Relaxed structures from a DFT study of interstitial H near the interface of Si4O5N2 on Si(001)

They can include metastable forms and reference structures, such as a clean host or a free molecule. Learned potentials proposed many of the starting structures, and made any amorphous part.

A periodic cell (H7N22O54Si154, charge +1), relaxed in r2SCAN:
237
Lattice="11.5491 0 0 0 11.5491 0 -0.5436 -0.5228 28.8671" pbc="T T T"
O 10.914 7.297 0.165
O 3.309 11.327 0.322
O 0.401 11.353 0.299
Si 10.307 11.418 0.502
Si 9.301 3.847 0.569
O 5.158 6.028 0.588
Si 4.951 11.257 0.626
Si 2.201 3.56 0.655
Si 4.576 7.537 0.65
Si 5.202 3.287 0.826
Si 9.47 7.45 1.006
Si 2.276 7.589 1.01
Si 1.851 11.353 1.118
Si 9.563 1.791 1.809
O 5.556 8.074 1.838
Si 5.476 5.24 2.034
Si 1.795 5.528 2.019
Si 9.555 9.582 1.96
Si 5.49 1.461 2.135
Si 1.841 1.828 2.231
Si 9.38 5.517 2.229
Si 5.537 9.666 2.285
Si 1.821 9.423 2.374
Si 7.587 1.722 3.261
Si 11.355 1.86 3.408
Si 7.391 5.606 3.416
Si 11.406 5.56 3.425
Si 7.619 9.655 3.387
Si 3.651 5.562 3.501
Si 11.342 9.455 3.51
Si 3.7 1.726 3.628
Si 3.69 9.568 3.735
Si 7.497 3.65 4.731
Si 7.499 7.612 4.7
Si 7.583 -0.065 4.816
Si 11.357 7.499 4.809
Si 11.364 11.449 4.778
Si 3.7 3.688 4.91
Si 11.379 3.704 4.856
Si 3.699 7.514 4.868
Si 3.642 11.449 5.047
Si 9.407 7.533 6.131
Si 1.667 -0.113 6.249
Si 9.478 -0.106 6.188
Si 1.747 3.683 6.232
Si 5.643 3.673 6.212
Si 9.414 3.701 6.158
Si 1.737 7.534 6.181
Si 5.641 7.558 6.177
Si 5.658 11.427 6.216
Si 5.649 5.63 7.544
Si 9.418 5.63 7.534
Si 1.708 9.475 7.529
Si 5.617 9.482 7.545
Si 9.444 9.479 7.504
Si 1.724 1.782 7.608
Si 5.624 1.767 7.589
Si 9.454 1.794 7.566
Si 1.746 5.629 7.572
Si 3.679 1.754 8.918
Si 7.535 1.76 8.938
Si 3.7 5.637 8.909
Si 7.532 5.632 8.942
Si 11.353 5.633 8.917
Si 3.648 9.496 8.863
Si 7.537 9.49 8.902
Si 11.357 9.485 8.896
Si 11.364 1.781 8.952
Si 3.658 7.599 10.249
Si -0.175 -0.161 10.302
Si 3.659 -0.171 10.278
Si 7.521 -0.16 10.312
Si -0.175 3.699 10.285
Si 3.69 3.682 10.252
Si 7.518 3.684 10.268
Si -0.175 7.588 10.264
Si 7.528 7.584 10.273
Si 9.434 3.65 11.604
Si 1.775 3.671 11.62
Si 5.6 3.686 11.629
Si 1.743 7.562 11.65
Si 9.461 7.606 11.618
Si 5.581 7.658 11.605
Si 1.762 -0.171 11.678
Si 5.564 -0.164 11.658
Si 9.455 -0.155 11.671
Si 9.476 5.616 12.834
Si 5.532 5.696 12.848
Si 1.764 1.766 13.032
Si 5.561 1.752 13.013
Si 9.44 1.764 13.037
Si 1.755 5.592 12.959
Si 1.801 9.464 13.078
Si 5.609 9.519 13.108
Si 9.445 9.495 13.063
Si 7.514 5.77 14.037
Si -0.22 5.441 14.24
Si 3.688 5.672 14.311
Si 7.485 1.723 14.374
Si -0.17 1.754 14.392
Si 3.672 1.817 14.434
Si -0.165 9.418 14.394
Si 3.708 9.454 14.526
Si 7.559 9.601 14.508
Si 7.312 3.855 15.279
Si -0.13 7.359 15.533
Si 7.524 7.534 15.601
Si -0.156 -0.184 15.75
Si 3.728 -0.103 15.806
Si -0.267 3.619 15.832
Si 3.601 3.807 15.752
Si 3.726 7.473 15.876
Si 7.586 -0.038 16.049
Si 9.05 3.829 16.734
Si 5.613 4.44 16.8
Si 9.48 7.032 16.776
Si 5.767 6.792 16.949
Si 1.68 6.876 16.935
Si 1.749 0.173 17.032
H 1.734 1.671 17.075
Si 1.695 4.365 17.079
Si 5.557 -0.051 17.319
Si 9.689 0.076 17.372
N 9.272 5.39 17.425
O 8.289 2.718 17.763
H 10.535 9.568 17.82
O 1.347 7.867 18.224
O 5.35 10.093 18.205
O 6.043 3.946 18.344
O 9.847 10.066 18.305
N 5.638 1.329 18.438
N 9.813 7.578 18.437
O 6.279 6.973 18.509
O 10.167 1.067 18.585
Si 6.888 2.585 18.606
O 1.961 3.688 18.562
Si 9.7 5.941 18.96
Si 1.835 -0.08 19.369
O 11.123 5.374 19.476
Si 9.427 8.812 19.507
N 3.55 -0.129 19.619
O 3.414 8.639 19.574
Si 4.421 9.917 19.552
Si 1.807 8.345 19.695
Si 4.528 1.299 19.803
Si 7.133 7.061 19.879
N 1.023 1.456 19.956
Si 1.911 3.014 20.04
N 7.812 8.694 19.968
Si 10.852 1.291 20.071
O 7.395 2.324 20.111
N 8.479 5.928 20.134
N 1.174 9.961 20.062
N 3.469 2.496 20.576
O 1.348 7.064 20.663
O 7.566 -0.294 20.77
Si 0.437 5.663 20.833
O 10.39 8.984 20.817
O 5.425 9.688 20.8
O 10.579 -0.062 20.906
O 10.135 2.471 20.915
H 6.151 6.895 20.947
O 1.316 4.259 20.994
Si 7.023 9.757 21.062
Si 7.042 1.187 21.235
Si -0.08 10.177 21.22
N 5.363 1.137 21.348
Si 9.007 5.641 21.751
N 10.743 5.864 22.035
H 2.906 0.498 22.101
Si 3.877 1.594 22.089
O 8.611 4.147 22.22
Si 9.24 2.665 22.285
O 7.987 1.639 22.462
O 8.09 6.705 22.55
O 7.349 9.271 22.578
O 0.562 10.386 22.688
Si 7.231 7.828 23.326
O 5.641 7.462 23.362
O 3.951 2.048 23.649
O 10.169 2.452 23.573
Si 10.962 6.168 23.728
H 1.198 4.673 23.774
O 10.811 7.756 24.068
Si 1.019 10.904 24.193
H 7.074 4.384 24.337
N 0.861 5.464 24.31
O 3.228 8.107 24.335
O 2.526 -0.059 24.384
O 9.636 5.545 24.446
O 0.061 0.572 24.63
Si 4.707 7.528 24.689
Si 3.592 1.049 24.931
N 7.839 7.761 24.922
Si 10.489 1.68 24.958
N 0.88 9.495 25.138
N 7.107 4.963 25.164
Si 8.382 6.092 25.325
Si 10.906 8.764 25.348
O 4.927 0.283 25.424
O 4.603 6.038 25.361
O 9.792 9.927 25.424
Si 2.201 8.512 25.549
O 9.212 0.932 25.61
N 5.38 8.629 25.824
O 11.007 2.804 25.979
Si 1.351 5.556 25.97
Si 7.061 8.841 26.043
N 7.277 10.562 26.024
O 3.033 1.962 26.139
Si 5.73 5.154 26.164
O 1.809 7.085 26.21
Si 8.904 11.023 26.247
O 2.481 4.479 26.394
Si 5.94 -0.071 26.662
O 10.878 7.92 26.719
O 2.963 9.39 26.658
N 5.1 3.681 26.792
N 8.871 6.16 26.945
Si 3.406 3.298 27.021
N 0.008 5.265 27.013
Si 4.457 9.111 27.178
O 6.5 1.309 27.304
Si -0.389 3.626 27.358
O 6.292 6.048 27.408
Si 10.46 6.517 27.43
O 7.46 8.388 27.556
O 9.232 11.011 27.836
Si 6.085 2.764 27.928
N 5.105 10.548 27.884
Si 7.625 6.8 27.952
O 0.732 2.835 28.197
O 4.378 7.895 28.22
O 9.897 3.603 28.329
O 7.438 3.462 28.473
H 1.211 7.311 28.523
N 3.196 2.994 28.733

A periodic cell (H7N22O54Si154, net moment 1 μB), relaxed in r2SCAN:
237
Lattice="11.5491 0 0 0 11.5491 0 -0.5436 -0.5228 28.8671" pbc="T T T"
O 10.91 7.293 0.165
O 3.304 11.327 0.319
O 0.396 11.353 0.295
Si 10.301 11.418 0.496
Si 9.297 3.842 0.567
O 5.146 6.025 0.587
Si 4.57 7.536 0.649
Si 4.946 11.251 0.622
Si 2.196 3.557 0.653
Si 5.197 3.282 0.826
Si 9.465 7.449 1.004
Si 2.27 7.592 1.008
Si 1.846 11.354 1.115
Si 9.559 1.789 1.807
O 5.551 8.072 1.836
Si 5.469 5.237 2.032
Si 1.789 5.529 2.011
Si 9.551 9.582 1.957
Si 5.486 1.455 2.133
Si 1.836 1.828 2.229
Si 9.375 5.516 2.225
Si 5.532 9.664 2.283
Si 1.817 9.426 2.373
Si 7.583 1.723 3.259
Si 11.351 1.862 3.406
Si 7.387 5.608 3.411
Si 11.402 5.563 3.418
Si 7.614 9.657 3.385
Si 3.644 5.565 3.495
Si 11.338 9.46 3.508
Si 3.696 1.727 3.626
Si 3.686 9.571 3.735
Si 7.494 3.655 4.727
Si 7.496 7.613 4.698
Si 7.58 -0.062 4.815
Si 11.377 3.709 4.849
Si 11.354 7.502 4.803
Si 11.361 11.452 4.779
Si 3.694 3.693 4.905
Si 3.694 7.516 4.865
Si 3.639 11.452 5.049
Si 9.407 7.537 6.126
Si 9.475 -0.1 6.188
Si 1.743 3.691 6.228
Si 5.638 3.683 6.204
Si 9.414 3.71 6.151
Si 1.733 7.54 6.179
Si 5.636 7.561 6.174
Si 5.656 11.435 6.22
Si 1.665 -0.107 6.25
Si 5.644 5.634 7.543
Si 9.419 5.636 7.532
Si 1.707 9.48 7.529
Si 5.614 9.485 7.542
Si 9.445 9.481 7.499
Si 1.721 1.792 7.606
Si 5.621 1.784 7.584
Si 9.455 1.807 7.559
Si 1.742 5.635 7.571
Si 3.676 1.769 8.914
Si 7.535 1.789 8.926
Si 3.695 5.643 8.909
Si 7.531 5.64 8.936
Si 11.353 5.642 8.92
Si 3.647 9.503 8.864
Si 7.537 9.49 8.894
Si 11.355 9.492 8.897
Si 11.362 1.795 8.952
Si 3.658 7.605 10.25
Si 3.658 -0.155 10.27
Si -0.177 -0.149 10.298
Si 7.52 -0.141 10.271
Si -0.176 3.71 10.292
Si 3.684 3.692 10.259
Si 7.525 3.705 10.276
Si -0.175 7.596 10.269
Si 7.531 7.584 10.273
Si 5.58 -0.14 11.624
Si 9.433 -0.13 11.638
Si 1.77 3.674 11.636
Si 5.599 3.704 11.627
Si 9.441 3.675 11.624
Si 9.46 7.613 11.625
Si 5.583 7.664 11.603
Si 1.763 -0.157 11.673
Si 1.746 7.574 11.654
Si 9.507 5.638 12.874
Si 5.53 5.708 12.862
Si 5.575 1.763 12.995
Si 9.423 1.768 13.027
Si 1.759 5.602 12.969
Si 9.416 9.53 13.027
Si 1.746 1.766 13.05
Si 1.8 9.482 13.072
Si 5.633 9.553 13.069
Si 7.52 5.783 14.045
Si -0.177 5.461 14.3
Si 3.681 5.679 14.332
Si -0.201 9.467 14.338
Si -0.209 1.703 14.399
Si 7.478 1.732 14.381
Si 3.691 1.806 14.409
Si 3.75 9.492 14.48
Si 7.551 9.634 14.506
Si 7.324 3.868 15.289
Si -0.166 7.441 15.507
Si 7.527 7.555 15.592
Si 3.636 3.783 15.734
Si -0.2 -0.214 15.791
Si 3.731 -0.087 15.808
Si 11.249 3.574 15.814
Si 3.787 7.517 15.834
Si 7.613 -0.013 16.058
H 1.733 9.435 16.748
Si 9.056 3.862 16.758
Si 5.622 4.446 16.811
Si 9.48 7.097 16.788
Si 1.691 7.933 16.802
Si 1.735 0.178 17.016
H 1.719 1.686 17.036
Si 1.693 4.098 17.031
Si 5.789 6.8 16.958
Si 5.569 -0.047 17.314
N 9.308 5.431 17.414
Si 9.677 -0.042 17.477
O 8.297 2.761 17.789
O 5.35 10.097 18.206
N 5.645 1.331 18.444
O 6.035 3.946 18.356
O 1.373 7.635 18.376
N 9.784 7.632 18.424
O 10.241 1.111 18.539
O 6.292 6.968 18.513
O 9.483 10.226 18.461
Si 6.895 2.59 18.619
O 1.993 3.6 18.564
Si 9.724 6.002 18.955
Si 1.838 -0.086 19.365
Si 9.39 8.931 19.43
O 11.145 5.436 19.483
N 3.555 -0.127 19.621
O 3.413 8.646 19.582
Si 4.425 9.92 19.557
Si 4.537 1.294 19.811
Si 1.813 8.322 19.77
Si 7.148 7.048 19.892
Si 10.86 1.297 20.047
N 1.038 1.441 19.983
N 7.802 8.654 20.015
O 7.402 2.306 20.12
Si 1.918 2.985 20.066
N 8.496 5.912 20.124
N 1.185 9.956 20.072
N 3.482 2.488 20.605
O 7.566 -0.318 20.806
Si 0.45 5.675 20.847
O 1.364 7.082 20.798
O 10.367 9.005 20.777
O 5.415 9.689 20.814
O 10.583 -0.035 20.912
O 10.145 2.482 20.901
H 6.152 6.818 20.939
O 1.324 4.259 20.982
Si 7.019 9.73 21.072
Si 7.053 1.165 21.243
Si -0.109 10.176 21.193
N 5.374 1.128 21.358
Si 9.011 5.626 21.735
N 10.742 5.836 22.047
H 2.927 0.471 22.113
Si 3.888 1.576 22.096
O 8.609 4.138 22.225
Si 9.251 2.659 22.268
O 8.003 1.629 22.465
O 8.096 6.678 22.563
O 7.32 9.257 22.607
O 0.534 10.371 22.68
Si 7.229 7.804 23.322
O 5.639 7.421 23.369
O 10.18 2.447 23.564
O 3.947 2.035 23.66
Si 10.954 6.147 23.729
H 1.241 4.704 23.755
O 10.796 7.735 24.074
Si 1.004 10.887 24.172
H 7.071 4.374 24.341
N 0.858 5.453 24.318
O 3.224 8.09 24.337
O 2.512 -0.075 24.386
O 9.642 5.522 24.472
O 0.055 0.556 24.636
Si 4.704 7.51 24.688
Si 3.579 1.032 24.929
Si 10.486 1.671 24.945
N 7.833 7.742 24.925
N 0.873 9.479 25.13
N 7.104 4.947 25.173
Si 8.38 6.079 25.326
Si 10.9 8.749 25.343
O 4.915 0.265 25.427
O 4.595 6.026 25.375
O 9.786 9.914 25.426
Si 2.194 8.5 25.545
O 9.205 0.924 25.598
N 5.376 8.619 25.82
O 10.997 2.789 25.98
Si 1.348 5.547 25.971
Si 7.057 8.829 26.036
N 7.272 10.551 26.022
O 3.028 1.946 26.145
Si 5.727 5.143 26.169
O 1.809 7.076 26.219
Si 8.899 11.016 26.238
O 2.476 4.467 26.399
Si 5.935 -0.082 26.657
O 10.874 7.913 26.722
O 2.957 9.381 26.654
N 5.095 3.67 26.794
Si 3.401 3.285 27.018
N 0.004 5.256 27.015
N 8.865 6.151 26.951
Si 4.452 9.103 27.171
O 6.493 1.297 27.303
Si -0.395 3.616 27.352
O 6.288 6.034 27.418
Si 10.454 6.509 27.429
O 7.451 8.381 27.554
O 9.227 11.013 27.83
Si 6.079 2.752 27.927
N 5.101 10.538 27.882
Si 7.62 6.795 27.952
O 0.725 2.828 28.197
O 4.374 7.889 28.218
O 9.892 3.596 28.328
O 7.433 3.449 28.472
H 1.206 7.32 28.521
N 3.191 2.986 28.733

A periodic cell (H7N22O54Si154, charge -1), relaxed in r2SCAN:
237
Lattice="11.5491 0 0 0 11.5491 0 -0.5436 -0.5228 28.8671" pbc="T T T"
O 10.925 7.279 0.164
O 0.404 11.35 0.29
O 3.311 11.325 0.317
Si 10.309 11.418 0.486
Si 2.191 3.55 0.638
Si 9.307 3.835 0.564
O 5.151 6.019 0.591
Si 4.954 11.247 0.618
Si 4.579 7.531 0.652
Si 5.194 3.275 0.825
Si 9.48 7.444 1.002
Si 2.277 7.587 1.007
Si 1.853 11.35 1.113
Si 9.567 1.784 1.806
O 5.554 8.067 1.844
Si 5.474 5.229 2.035
Si 1.795 5.522 2.01
Si 9.56 9.58 1.951
Si 5.489 1.45 2.133
Si 1.839 1.826 2.225
Si 9.385 5.511 2.222
Si 5.539 9.661 2.283
Si 1.824 9.423 2.372
Si 7.588 1.72 3.258
Si 11.357 1.858 3.407
Si 7.395 5.603 3.41
Si 11.409 5.56 3.422
Si 7.623 9.654 3.382
Si 3.649 5.559 3.499
Si 11.344 9.459 3.508
Si 3.698 1.724 3.626
Si 3.692 9.57 3.735
Si 7.502 3.65 4.729
Si 7.504 7.611 4.697
Si 7.588 -0.065 4.815
Si 11.359 7.503 4.807
Si 11.367 11.45 4.782
Si 3.701 3.687 4.911
Si 11.382 3.705 4.853
Si 3.7 7.515 4.868
Si 3.643 11.451 5.05
Si 9.411 7.538 6.133
Si 9.481 -0.101 6.192
Si 1.747 3.687 6.232
Si 5.649 3.677 6.21
Si 9.419 3.705 6.16
Si 1.738 7.541 6.184
Si 5.645 7.563 6.177
Si 5.661 11.434 6.219
Si 1.669 -0.108 6.255
Si 5.657 5.634 7.543
Si 9.424 5.635 7.537
Si 1.711 9.482 7.537
Si 5.622 9.489 7.549
Si 9.448 9.485 7.511
Si 1.725 1.79 7.613
Si 5.631 1.776 7.592
Si 9.459 1.801 7.571
Si 1.746 5.633 7.573
Si 3.683 1.771 8.918
Si 7.541 1.772 8.946
Si 3.705 5.643 8.902
Si 7.539 5.641 8.947
Si 11.357 5.641 8.926
Si 3.654 9.508 8.87
Si 7.542 9.501 8.911
Si 11.36 9.495 8.909
Si 11.367 1.792 8.963
Si 3.665 7.6 10.242
Si -0.173 -0.148 10.319
Si 3.666 -0.147 10.279
Si 7.531 -0.146 10.323
Si -0.173 3.71 10.301
Si 3.693 3.698 10.258
Si 7.528 3.697 10.279
Si -0.173 7.596 10.276
Si 7.538 7.593 10.28
Si 1.781 3.687 11.634
Si 5.604 3.698 11.633
Si 9.438 3.663 11.629
Si 1.758 7.575 11.647
Si 9.465 7.626 11.638
Si 5.582 7.665 11.6
Si 1.774 -0.146 11.684
Si 5.569 -0.143 11.661
Si 9.459 -0.139 11.696
Si 9.477 5.635 12.855
Si 5.544 5.709 12.855
Si 5.581 1.773 13.026
Si 1.751 5.613 12.972
Si 1.76 1.787 13.054
Si 9.447 1.782 13.07
Si 1.812 9.48 13.062
Si 5.618 9.527 13.09
Si 9.456 9.51 13.092
Si 7.515 5.791 14.068
Si -0.219 5.49 14.27
Si 3.697 5.686 14.313
Si 7.486 1.726 14.412
Si -0.162 1.757 14.437
Si 3.686 1.82 14.44
Si -0.123 9.479 14.394
Si 3.72 9.471 14.515
Si 7.535 9.636 14.504
Si 7.34 3.867 15.307
Si -0.135 7.431 15.535
Si 7.526 7.578 15.602
Si -0.184 -0.174 15.788
Si 3.749 -0.099 15.821
Si -0.269 3.655 15.838
Si 3.618 3.818 15.752
Si 3.736 7.488 15.875
Si 7.652 -0.048 16.058
H 9.538 9.701 16.672
Si 9.075 3.921 16.779
Si 5.629 4.45 16.816
Si 9.486 7.237 16.818
Si 1.677 6.895 16.916
Si 1.751 0.186 17.006
Si 5.782 6.806 16.958
H 1.796 1.683 17.064
Si 1.7 4.387 17.059
Si 5.604 -0.052 17.311
N 9.288 5.513 17.398
Si 9.661 11.168 17.421
O 8.336 2.822 17.83
O 1.354 7.834 18.232
O 5.371 10.11 18.233
O 10.294 0.964 18.448
N 5.658 1.34 18.43
O 6.036 3.946 18.364
O 1.966 3.726 18.548
O 6.275 6.984 18.522
N 9.76 7.69 18.491
Si 6.919 2.599 18.617
O 9.326 10.347 18.829
Si 9.692 6.038 18.946
Si 1.825 -0.06 19.343
O 11.122 5.455 19.453
N 3.546 -0.108 19.615
O 3.395 8.665 19.551
Si 9.339 8.935 19.566
Si 4.411 9.936 19.557
Si 1.787 8.371 19.686
Si 4.531 1.316 19.784
N 1.027 1.474 19.924
Si 7.104 7.004 19.92
Si 10.831 1.256 19.951
Si 1.892 3.018 20.013
O 7.393 2.288 20.125
N 8.476 5.889 20.124
N 7.756 8.59 20.144
N 1.159 9.98 20.054
N 3.462 2.519 20.56
O 1.353 7.092 20.683
O 10.109 2.458 20.815
Si 0.438 5.692 20.808
O 5.359 9.681 20.846
O 7.51 -0.343 20.886
H 6.098 6.694 20.939
O 10.361 8.997 20.892
O 10.63 0.006 20.971
O 1.303 4.279 20.969
Si 6.957 9.71 21.134
Si -0.107 10.189 21.211
N 5.344 1.159 21.35
Si 7.028 1.162 21.256
Si 9.014 5.616 21.724
N 10.746 5.858 22.029
H 2.86 0.535 22.093
Si 3.853 1.613 22.062
Si 9.268 2.63 22.21
O 8.651 4.124 22.225
O 7.994 1.64 22.464
O 8.095 6.658 22.573
O 7.251 9.253 22.68
O 0.575 10.355 22.692
Si 7.22 7.774 23.334
O 5.637 7.358 23.386
O 10.215 2.398 23.503
O 3.936 2.044 23.643
H 1.272 4.73 23.722
Si 10.96 6.146 23.713
O 10.805 7.729 24.079
Si 1.029 10.877 24.173
N 0.864 5.449 24.306
O 3.23 8.07 24.348
O 2.541 -0.093 24.387
H 7.085 4.348 24.356
O 9.658 5.515 24.473
O 0.086 0.545 24.656
Si 4.708 7.487 24.7
Si 3.595 1.034 24.91
Si 10.499 1.658 24.905
N 7.837 7.721 24.934
N 0.886 9.472 25.143
N 7.114 4.932 25.181
Si 8.392 6.065 25.326
Si 10.913 8.743 25.345
O 4.939 0.279 25.416
O 4.596 6.013 25.406
O 9.795 9.902 25.428
O 9.215 0.914 25.565
Si 2.2 8.486 25.553
N 5.385 8.61 25.819
O 10.985 2.789 25.948
Si 1.351 5.534 25.958
Si 7.068 8.82 26.034
N 7.282 10.543 26.023
O 3.042 1.935 26.137
Si 5.74 5.13 26.179
O 1.814 7.06 26.224
Si 8.91 11.015 26.224
O 2.479 4.453 26.388
Si 5.945 -0.085 26.65
O 10.883 7.906 26.726
O 2.966 9.361 26.665
N 5.103 3.658 26.799
Si 3.407 3.274 27.011
N 0.008 5.243 27.004
N 8.876 6.139 26.953
Si 4.465 9.094 27.172
O 6.506 1.288 27.31
Si -0.398 3.601 27.328
O 6.302 6.02 27.429
Si 10.466 6.499 27.426
O 7.459 8.373 27.555
O 9.241 11.027 27.819
Si 6.084 2.741 27.933
N 5.107 10.536 27.876
Si 7.634 6.788 27.952
O 0.725 2.816 28.178
O 4.397 7.884 28.225
O 9.891 3.575 28.308
O 7.432 3.443 28.484
H 1.215 7.313 28.52
N 3.191 2.979 28.727

A periodic cell (H7N22O54Si154, charge +1), relaxed in HSE06:
237
Lattice="11.5491 0 0 0 11.5491 0 -0.5436 -0.5228 28.8671" pbc="T T T"
O 10.912 7.283 0.162
O 3.301 11.319 0.339
O 0.392 11.353 0.323
Si 10.301 11.418 0.519
Si 9.301 3.833 0.576
O 5.155 6.031 0.611
Si 4.941 11.249 0.633
Si 2.197 3.563 0.662
Si 4.575 7.538 0.675
Si 5.184 3.291 0.833
Si 9.472 7.445 1.002
Si 2.275 7.584 1.038
Si 1.845 11.351 1.133
Si 9.565 1.788 1.829
O 5.552 8.075 1.861
Si 1.797 5.523 2.041
Si 9.555 9.576 1.97
Si 5.48 1.46 2.138
Si 5.467 5.239 2.051
Si 1.842 1.829 2.24
Si 9.379 5.514 2.231
Si 5.531 9.666 2.3
Si 1.816 9.424 2.392
Si 7.581 1.72 3.267
Si 11.357 1.861 3.421
Si 7.391 5.602 3.425
Si 11.402 5.558 3.436
Si 7.617 9.652 3.396
Si 3.648 5.563 3.52
Si 11.337 9.455 3.525
Si 3.699 1.726 3.639
Si 3.686 9.57 3.75
Si 7.495 3.647 4.739
Si 7.497 7.61 4.708
Si 7.581 -0.065 4.823
Si 11.353 7.497 4.819
Si 11.362 11.45 4.79
Si 3.699 3.687 4.923
Si 11.377 3.704 4.868
Si 3.696 7.516 4.882
Si 3.639 11.452 5.061
Si 9.403 7.534 6.14
Si 9.475 -0.102 6.197
Si 1.745 3.685 6.241
Si 5.644 3.673 6.221
Si 9.411 3.701 6.167
Si 1.733 7.536 6.191
Si 5.639 7.558 6.189
Si 5.657 11.428 6.225
Si 1.664 -0.11 6.26
Si 9.415 5.631 7.541
Si 1.706 9.478 7.537
Si 9.441 9.481 7.51
Si 1.721 1.785 7.618
Si 5.624 1.768 7.598
Si 9.45 1.796 7.575
Si 1.743 5.631 7.58
Si 5.646 5.629 7.553
Si 5.615 9.485 7.554
Si 3.678 1.758 8.925
Si 7.532 1.763 8.947
Si 3.696 5.637 8.916
Si 7.53 5.634 8.949
Si 11.35 5.636 8.923
Si 3.645 9.501 8.871
Si 7.535 9.494 8.91
Si 11.353 9.49 8.902
Si 11.36 1.784 8.961
Si -0.179 -0.158 10.31
Si 3.655 -0.164 10.286
Si 7.52 -0.156 10.321
Si -0.179 3.704 10.292
Si 3.684 3.684 10.262
Si 7.515 3.688 10.276
Si -0.177 7.591 10.267
Si 3.657 7.601 10.251
Si 7.527 7.587 10.278
Si 1.767 3.665 11.631
Si 5.595 3.694 11.634
Si 9.432 3.65 11.612
Si 1.742 7.566 11.649
Si 9.46 7.613 11.621
Si 5.579 7.668 11.606
Si 1.757 -0.164 11.686
Si 5.561 -0.154 11.663
Si 9.453 -0.148 11.68
Si 9.476 5.622 12.833
Si 5.528 5.709 12.85
Si 5.559 1.766 13.016
Si 9.439 1.769 13.05
Si 1.755 5.594 12.955
Si 1.739 1.765 13.055
Si 1.8 9.465 13.074
Si 5.609 9.528 13.11
Si 9.443 9.498 13.067
Si 7.514 5.784 14.037
Si -0.218 5.428 14.235
Si 3.684 5.681 14.314
Si -0.192 1.718 14.436
Si 7.48 1.732 14.376
Si 3.665 1.819 14.428
Si -0.16 9.432 14.389
Si 3.705 9.468 14.524
Si 7.555 9.642 14.509
Si 7.317 3.869 15.278
Si -0.112 7.361 15.501
Si 7.492 7.565 15.586
Si 3.602 3.809 15.74
Si -0.189 -0.228 15.802
Si 3.724 -0.091 15.807
Si -0.271 3.621 15.835
Si 3.725 7.486 15.876
Si 7.615 -0.005 16.053
Si 9.051 3.855 16.739
Si 9.469 7.034 16.691
Si 5.611 4.437 16.794
Si 1.685 6.865 16.927
Si 1.741 0.186 17.017
H 1.715 1.686 17.031
Si 5.761 6.784 16.951
Si 1.701 4.36 17.068
Si 5.569 -0.032 17.295
N 9.277 5.442 17.428
Si 9.677 -0.037 17.466
O 8.295 2.763 17.772
O 1.28 7.831 18.243
O 5.361 10.111 18.181
O 6.035 3.944 18.337
H 10.958 7.828 18.32
N 5.639 1.34 18.421
N 9.946 7.651 18.429
O 9.499 10.203 18.436
O 10.23 1.099 18.541
O 6.292 6.954 18.503
Si 6.89 2.589 18.596
O 1.974 3.709 18.556
Si 9.727 5.947 18.962
Si 1.846 -0.058 19.351
O 11.163 5.44 19.466
O 3.406 8.653 19.488
Si 9.374 8.986 19.474
Si 4.421 9.93 19.512
N 3.559 -0.118 19.599
Si 1.813 8.367 19.689
Si 4.539 1.306 19.789
N 1.048 1.476 19.943
Si 7.124 7.036 19.887
Si 10.873 1.311 20.036
Si 1.93 3.025 20.031
N 7.799 8.644 19.98
O 7.404 2.296 20.091
N 8.515 5.954 20.115
N 1.194 9.977 20.055
N 3.486 2.504 20.569
O 1.375 7.091 20.675
O 7.547 -0.327 20.789
Si 0.468 5.689 20.843
O 10.383 9.033 20.77
O 5.402 9.66 20.767
O 10.616 -0.022 20.902
O 10.158 2.482 20.899
H 6.138 6.809 20.94
O 1.334 4.281 20.979
Si 6.995 9.726 21.051
Si 7.047 1.168 21.22
Si -0.075 10.2 21.2
N 5.37 1.137 21.331
Si 9.028 5.654 21.746
N 10.761 5.885 22.031
H 2.913 0.497 22.083
Si 3.887 1.591 22.075
O 8.639 4.152 22.182
Si 9.255 2.662 22.261
O 7.999 1.641 22.433
O 8.077 6.696 22.53
O 7.304 9.245 22.569
O 0.562 10.376 22.676
Si 7.212 7.807 23.32
O 5.627 7.43 23.366
O 3.965 2.033 23.637
O 10.153 2.446 23.572
Si 10.961 6.171 23.733
H 1.18 4.66 23.777
O 10.81 7.75 24.09
Si 1.014 10.899 24.179
N 0.851 5.453 24.312
O 3.229 8.089 24.342
O 2.514 -0.048 24.37
H 7.077 4.365 24.354
O 9.62 5.548 24.419
O 0.046 0.558 24.612
Si 4.706 7.51 24.7
Si 3.593 1.045 24.921
N 7.824 7.752 24.912
Si 10.48 1.667 24.952
N 0.884 9.491 25.131
N 7.108 4.957 25.169
Si 8.377 6.092 25.315
O 4.914 0.264 25.426
O 4.61 6.027 25.378
Si 10.913 8.76 25.366
Si 2.199 8.498 25.549
O 9.788 9.909 25.459
O 9.211 0.913 25.611
N 5.375 8.617 25.831
O 11.002 2.78 25.984
Si 1.345 5.543 25.969
Si 7.055 8.834 26.04
N 7.27 10.554 26.035
O 3.047 1.967 26.127
Si 5.738 5.146 26.176
O 1.8 7.072 26.203
Si 8.899 11.014 26.266
O 2.476 4.47 26.391
Si 5.924 -0.084 26.666
O 10.898 7.913 26.732
O 2.959 9.364 26.664
N 5.101 3.679 26.805
N 8.879 6.167 26.93
Si 3.407 3.296 27.02
N 0 5.249 27.008
Si 4.453 9.096 27.188
O 6.469 1.298 27.309
Si -0.401 3.612 27.357
O 6.307 6.034 27.42
Si 10.465 6.51 27.429
O 7.462 8.379 27.547
Si 6.072 2.752 27.941
Si 7.638 6.797 27.943
N 5.093 10.536 27.89
O 9.223 11.016 27.855
O 0.714 2.84 28.218
O 4.376 7.893 28.244
O 9.877 3.589 28.317
O 7.426 3.427 28.502
H 1.216 7.29 28.546
N 3.186 2.997 28.731
